Relaxed point defects in HfW2O8 (P213)

Each is one defect in a periodic cell, named by the atoms that it adds and removes. Nearby atoms may have rearranged, and its site needn't be the most stable one. Unless it was free, the lattice is the bulk crystal's, which may come from another functional.

One W vacancy (Hf8O64W15), relaxed in r2SCAN:
87
Lattice="9.1712 9.1712 0 9.1712 0 9.1712 -18.3423 -18.3423 -18.3423" pbc="T T T"
Hf -16.041 -16.053 -16.071
O -7.416 -8.779 -15.578
O -14.08 -16.474 -15.445
O -9.653 -10.914 -15.42
W -8.353 -9.983 -14.584
O -12.171 -12.249 -14.224
O -12.755 -13.569 -14.126
O -11.95 -16.61 -13.437
O -7.392 -10.956 -13.405
O -4.083 -4.56 -12.866
O -9.565 -15.539 -12.052
O -7.508 -13.49 -11.952
O -3.016 -4.946 -11.983
Hf -7.027 -11.507 -11.456
Hf -2.384 -6.759 -11.486
O -6.912 -6.97 -11.369
O -8.976 -11.031 -10.973
O -6.436 -9.6 -10.994
O -4.27 -7.389 -10.96
O -1.819 -8.755 -10.874
W -5.478 -8.383 -10.05
O -1.867 -6.173 -9.588
O -6.457 -12.071 -9.521
O -9.01 -13.562 -9.248
O -4.451 -9.4 -9.13
O -1.875 -10.778 -8.749
O -6.384 -7.512 -8.744
W -0.854 -5.39 -8.303
W -5.991 -12.383 -7.823
O -4.268 -11.997 -7.591
O 0.397 -6.415 -7.46
O -6.271 -14.1 -7.393
O -1.699 -4.157 -7.277
O -2.227 -6.851 -6.981
Hf -6.863 -6.863 -6.869
Hf -2.397 -11.472 -6.778
O 2.221 -2.213 -6.772
O 1.738 0.404 -6.349
O -2.984 -9.536 -6.25
O -4.94 -7.373 -6.217
O -0.394 -1.788 -6.14
W -3.229 -7.794 -5.924
W 0.932 -0.859 -5.334
O 1.848 -6.231 -4.939
O -0.078 -8.943 -4.392
O -2.784 -7.441 -4.23
O 1.948 -1.785 -4.114
W 1.376 -5.912 -3.241
O -0.37 -6.198 -3
O 1.786 -4.211 -2.813
O 6.228 4.229 -2.77
Hf -2.266 -6.817 -2.306
O 2.33 2.106 -2.261
Hf 2.006 -2.266 -2.15
O 6.524 -2.028 -2.162
O 2.941 -0.513 -1.813
O -1.557 -8.647 -1.659
O 5.004 1.806 -1.744
O 0.226 -1.695 -1.607
W 7.747 -1.237 -1.286
W 3.775 0.815 -0.866
O 2.977 -2.966 -0.47
O 7.38 3.034 -0.444
O 0.232 -4.322 -0.136
O 4.785 -0.125 0.146
O 2.796 1.702 0.375
O 7.482 -1.579 0.469
W 8.387 3.841 0.818
W 3.277 -3.242 1.293
O 2.974 -4.954 1.716
O 4.96 -2.794 1.697
O 9.613 2.811 1.672
O 7.495 5.043 1.816
O 6.997 2.384 2.168
O 11.365 6.918 2.211
Hf 6.892 -2.236 2.336
O 6.256 -0.302 2.833
W 5.978 1.428 3.194
O 6.336 -2.79 4.23
O 10.879 2.908 4.218
O 13.554 4.469 4.395
O 9.205 0.129 4.909
W 14.502 5.459 5.422
W 10.495 3.154 5.951
O 13.239 6.4 6.307
O 15.825 6.875 6.895
W 16.809 7.89 7.887
